Relaxed structures: C2/c Ta2O5(100) on R-3m Ba3V2O8(0001)

2 cells of Ta2O5(100) on 2 of Ba3V2O8(0001), with [001] along [1-210]; the film is strained by +4.3% and +2.9% in the plane and −2.2% along its normal. The learned potential PET-MAD placed the film on the substrate, for up to three pairs of terminations. DFT then relaxed up to 6 Å on each side of the interface, with the rest of the substrate held and the rest of the film rigid, and the same atoms of each slab alone.

The interface (18 Ba, 108 O, 24 Ta and 12 V atoms), relaxed in r2SCAN+rVV10:
162
Lattice="5.7508 0 0 0 9.9606 0 0 0 53.76" pbc="T T F"
Ba 2.881 4.979 7.45
Ba 0.006 9.959 7.45
O 2.853 0.064 7.898
O 4.268 2.442 7.909
O 1.503 2.477 7.912
O 5.729 5.044 7.898
O 1.392 7.423 7.909
O 4.378 7.457 7.912
V 2.876 1.658 8.499
V 0.001 6.638 8.499
O 2.874 4.974 9.916
O 5.75 9.954 9.916
Ba 0.001 3.327 9.989
Ba 2.877 8.307 9.989
O 2.877 1.642 10.212
O 0.001 6.622 10.212
V 0 0 11.627
V 2.875 4.98 11.627
O 0 1.615 12.193
O 1.476 4.173 12.193
O 4.274 4.173 12.193
O 2.875 6.596 12.193
O 1.399 9.153 12.193
O 4.352 9.153 12.193
Ba 2.875 1.66 12.768
Ba 0 6.64 12.768
Ba 0 3.32 14.399
Ba 2.875 8.3 14.399
O 1.399 0.808 14.974
O 4.352 0.808 14.974
O 2.875 3.365 14.974
O 1.476 5.788 14.974
O 4.274 5.788 14.974
O 0 8.345 14.974
V 0 0 15.557
V 2.875 4.98 15.557
O 0 3.32 17.002
O 2.875 8.3 17.002
Ba 2.875 1.66 17.131
Ba 0 6.64 17.131
O 0 0 17.26
O 2.875 4.98 17.26
V 0 3.32 18.705
V 2.875 8.3 18.705
O 1.399 2.512 19.289
O 4.352 2.512 19.289
O 0 4.936 19.289
O 1.476 7.493 19.289
O 4.274 7.493 19.289
O 2.875 9.916 19.289
Ba 0 0 19.863
Ba 2.875 4.98 19.863
Ba 2.875 1.66 21.494
Ba 0 6.64 21.494
O 0 1.705 22.069
O 1.399 4.128 22.069
O 4.352 4.128 22.069
O 2.875 6.685 22.069
O 1.476 9.108 22.069
O 4.274 9.108 22.069
V 5.75 3.319 22.626
V 2.876 8.303 22.662
O 2.808 1.611 24.003
Ba 0.038 9.923 24.205
O 5.726 3.389 24.32
Ba 2.889 4.875 24.283
O 2.859 8.316 24.352
O 5.746 7.168 24.513
V 2.87 1.538 25.714
V 0.01 6.578 26.106
O 1.487 0.746 26.318
O 4.252 0.691 26.259
O 2.929 3.124 26.305
O 1.322 5.567 26.313
O 4.35 5.717 26.395
Ba 5.729 3.175 26.807
Ba 2.934 8.309 27.032
O 0.115 7.828 27.422
O 4.338 9.266 29.148
O 4.454 4.095 29.213
O 1.496 4.154 29.153
O 1.605 9.32 29.22
Ta 0.139 7.984 29.43
O 1.606 6.701 29.552
O 4.38 6.678 29.579
Ta 3.02 5.302 29.741
Ta 3.046 0.436 30.002
O 4.546 1.711 30.062
O 1.633 1.792 30.103
Ta 0.183 3.063 30.095
O 0.032 8.39 31.466
O 2.956 4.906 31.568
O 3.013 9.727 31.732
O 0.143 3.774 31.796
O 1.117 1.498 33.014
O 3.988 1.983 33.001
O 1.124 6.481 33.016
O 3.99 6.925 33.002
Ta 5.496 7.951 33.248
Ta 2.592 0.506 33.442
Ta 2.616 5.512 33.382
Ta 5.456 2.944 33.473
O 1.671 3.904 34.15
O 1.629 8.884 34.123
O 4.536 9.529 34.122
O 4.495 4.524 34.151
O 2.806 1.401 35.255
O 5.67 2.045 35.261
O 2.806 6.382 35.255
O 5.67 7.025 35.261
Ta 4.722 0.464 36.008
Ta 1.856 2.998 36.005
Ta 4.722 5.444 36.008
Ta 1.856 7.978 36.005
O 3.345 3.961 36.399
O 0.467 4.461 36.391
O 3.345 8.941 36.399
O 0.467 9.442 36.391
O 4.258 1.147 37.733
O 1.426 2.298 37.736
O 4.258 6.128 37.733
O 1.426 7.278 37.736
O 5.207 3.959 39.078
O 2.329 4.466 39.068
O 5.207 8.94 39.078
O 2.329 9.447 39.068
Ta 3.819 0.445 39.461
Ta 0.955 2.982 39.458
Ta 3.819 5.425 39.461
Ta 0.955 7.962 39.458
O 0.011 1.398 40.208
O 2.872 2.041 40.213
O 0.011 6.378 40.208
O 2.872 7.021 40.213
O 1.152 3.891 41.317
O 4.016 4.535 41.323
O 1.152 8.872 41.317
O 4.016 9.515 41.323
Ta 0.213 0.506 42.063
Ta 3.086 2.936 42.065
Ta 0.213 5.487 42.063
Ta 3.086 7.916 42.065
O 1.693 1.482 42.462
O 4.572 1.96 42.451
O 1.693 6.463 42.462
O 4.572 6.94 42.451
O 2.701 3.574 43.82
O 5.577 4.84 43.815
O 2.701 8.554 43.82
O 5.577 9.82 43.815
Ta 5.552 0.377 45.625
Ta 2.677 3.056 45.63
Ta 5.552 5.357 45.625
Ta 2.677 8.036 45.63
O 1.2 1.726 45.671
O 4.077 1.697 45.671
O 1.2 6.707 45.671
O 4.077 6.678 45.671
O 1.222 4.206 46.3
O 4.099 4.196 46.301
O 1.222 9.187 46.3
O 4.099 9.176 46.301

The strained slab of C2/c Ta2O5(100) alone (60 O and 24 Ta atoms), relaxed in r2SCAN+rVV10:
84
Lattice="5.7508 0 0 0 9.9606 0 0 0 30.24" pbc="T T F"
O 1.546 4.23 6.555
O 4.423 4.199 6.555
O 1.547 9.21 6.555
O 4.423 9.179 6.555
Ta 3.013 0.379 7.221
O 1.57 1.733 7.216
O 4.446 1.714 7.212
Ta 0.138 3.062 7.224
Ta 3.013 5.36 7.221
O 1.57 6.714 7.214
O 4.445 6.695 7.215
Ta 0.137 8.043 7.224
O 0.101 3.585 9.034
O 2.977 4.836 9.03
O 0.102 8.565 9.034
O 2.977 9.816 9.03
O 1.125 1.485 10.408
O 4.002 1.953 10.402
O 1.125 6.465 10.408
O 4.002 6.933 10.402
Ta 2.613 0.501 10.783
Ta 5.486 2.937 10.785
Ta 2.613 5.481 10.783
Ta 5.486 7.917 10.785
O 1.66 3.892 11.528
O 4.531 4.523 11.531
O 1.661 8.872 11.528
O 4.531 9.504 11.531
O 2.817 1.395 12.644
O 2.817 6.375 12.644
O 5.681 2.038 12.65
O 5.681 7.018 12.65
Ta 4.732 0.458 13.398
Ta 1.867 2.992 13.394
Ta 4.732 5.438 13.398
Ta 1.867 7.972 13.394
O 3.356 3.954 13.788
O 0.477 4.455 13.78
O 3.356 8.934 13.788
O 0.477 9.435 13.78
O 4.269 1.141 15.123
O 1.437 2.291 15.125
O 4.269 6.121 15.123
O 1.437 7.271 15.125
O 5.217 3.953 16.468
O 2.339 4.46 16.458
O 5.217 8.933 16.468
O 2.339 9.44 16.458
Ta 0.966 2.975 16.847
Ta 0.966 7.956 16.847
Ta 3.83 0.439 16.85
Ta 3.83 5.419 16.85
O 0.021 1.391 17.597
O 2.883 2.034 17.603
O 0.021 6.371 17.597
O 2.883 7.014 17.603
O 1.163 3.885 18.707
O 4.027 4.528 18.713
O 1.163 8.865 18.707
O 4.027 9.508 18.713
Ta 0.224 0.5 19.452
Ta 3.097 2.929 19.455
Ta 0.224 5.48 19.452
Ta 3.097 7.91 19.455
O 4.582 1.953 19.84
O 4.582 6.933 19.84
O 1.704 1.476 19.851
O 1.704 6.456 19.851
O 2.712 3.568 21.21
O 5.588 4.833 21.205
O 2.712 8.548 21.21
O 5.588 9.813 21.205
Ta 5.563 0.37 23.015
Ta 2.688 3.049 23.019
Ta 5.563 5.351 23.015
Ta 2.688 8.03 23.019
O 1.211 1.72 23.061
O 4.088 1.691 23.061
O 1.211 6.7 23.061
O 4.088 6.671 23.061
O 1.233 4.2 23.69
O 4.109 4.189 23.691
O 1.233 9.18 23.69
O 4.109 9.17 23.691
